Relaxed structures: F-43m ZnTe(110) on F-43m GaN(110)

1 cell of ZnTe(110) on 2 of GaN(110), with [1-10] along [001]; the film is strained by +4.5% and +4.5% in the plane and −2.5% along its normal. The learned potential PET-MAD placed the film on the substrate, for up to three pairs of terminations. DFT then relaxed up to 6 Å on each side of the interface, with the rest of the substrate held and the rest of the film rigid, and the same atoms of each slab alone.

The interface (24 Ga, 24 N, 9 Te and 9 Zn atoms), relaxed in r2SCAN+rVV10:
66
Lattice="0 4.4965 0 -6.359 0 0 0 0 50.4" pbc="T T F"
N -6.356 3.362 7.016
N -3.177 3.362 7.016
Ga -4.767 2.466 7.244
Ga -1.588 2.466 7.244
Ga -6.357 0.015 8.574
Ga -3.178 0.015 8.574
N -4.768 1.116 8.614
N -1.588 1.116 8.614
Ga -4.768 2.258 10.226
Ga -1.589 2.258 10.226
N -6.358 3.382 10.198
N -3.179 3.382 10.198
Ga -3.179 0 11.791
Ga 0 0 11.791
N -4.769 1.124 11.791
N -1.59 1.124 11.791
Ga -4.769 2.248 13.381
Ga -1.59 2.248 13.381
N -3.179 3.372 13.381
N 0 3.372 13.381
Ga -3.179 0 14.971
Ga 0 0 14.971
N -4.769 1.124 14.971
N -1.59 1.124 14.971
Ga -4.769 2.248 16.561
Ga -1.59 2.248 16.561
N -3.179 3.372 16.561
N 0 3.372 16.561
Ga -3.179 0 18.15
Ga 0 0 18.15
N -4.769 1.124 18.15
N -1.59 1.124 18.15
Ga -4.773 2.245 19.746
Ga -1.586 2.25 19.734
N -6.356 3.373 19.737
N -3.182 3.366 19.728
Ga -3.179 0.008 21.29
Ga -0.001 0.004 21.324
N -4.77 1.129 21.345
N -1.589 1.126 21.306
Ga -1.576 2.253 22.928
N -6.356 3.367 22.913
N -3.186 3.352 22.889
Ga -4.784 2.263 22.958
Ga -3.137 0.196 24.235
Ga -0.065 0.058 24.458
N -4.758 1.082 24.527
N -1.594 1.14 24.464
Zn -4.812 1.461 26.502
Te -6.216 3.618 26.877
Te -3.143 1.372 28.577
Zn -1.712 3.615 28.745
Zn -4.811 1.357 30.686
Te -6.338 3.606 30.758
Te -3.181 1.356 32.813
Zn -1.649 3.603 32.814
Zn -4.828 1.355 34.912
Te -0.002 3.604 34.91
Te -3.181 1.356 37.008
Zn -1.649 3.603 37.009
Zn -4.838 1.361 39.085
Te -0.014 3.61 39.112
Te -3.178 1.369 41.197
Zn -1.657 3.617 41.248
Zn -5.303 1.37 42.72
Te -0.131 3.619 43.398

The strained slab of F-43m ZnTe(110) alone (9 Te and 9 Zn atoms), relaxed in r2SCAN+rVV10:
18
Lattice="0 4.4965 0 -6.359 0 0 0 0 30.24" pbc="T T F"
Te -0.119 3.61 6.635
Zn -5.295 1.362 7.313
Te -3.171 1.361 8.839
Zn -1.651 3.609 8.784
Zn -4.836 1.354 10.947
Te -0.012 3.605 10.92
Te -3.177 1.349 13.02
Zn -1.645 3.596 13.021
Zn -4.824 1.348 15.119
Te -6.357 3.597 15.117
Te -3.177 1.349 17.215
Zn -1.645 3.596 17.216
Zn -4.834 1.354 19.292
Te -0.01 3.603 19.319
Te -3.174 1.363 21.404
Zn -1.653 3.61 21.454
Zn -5.3 1.363 22.927
Te -0.127 3.612 23.605
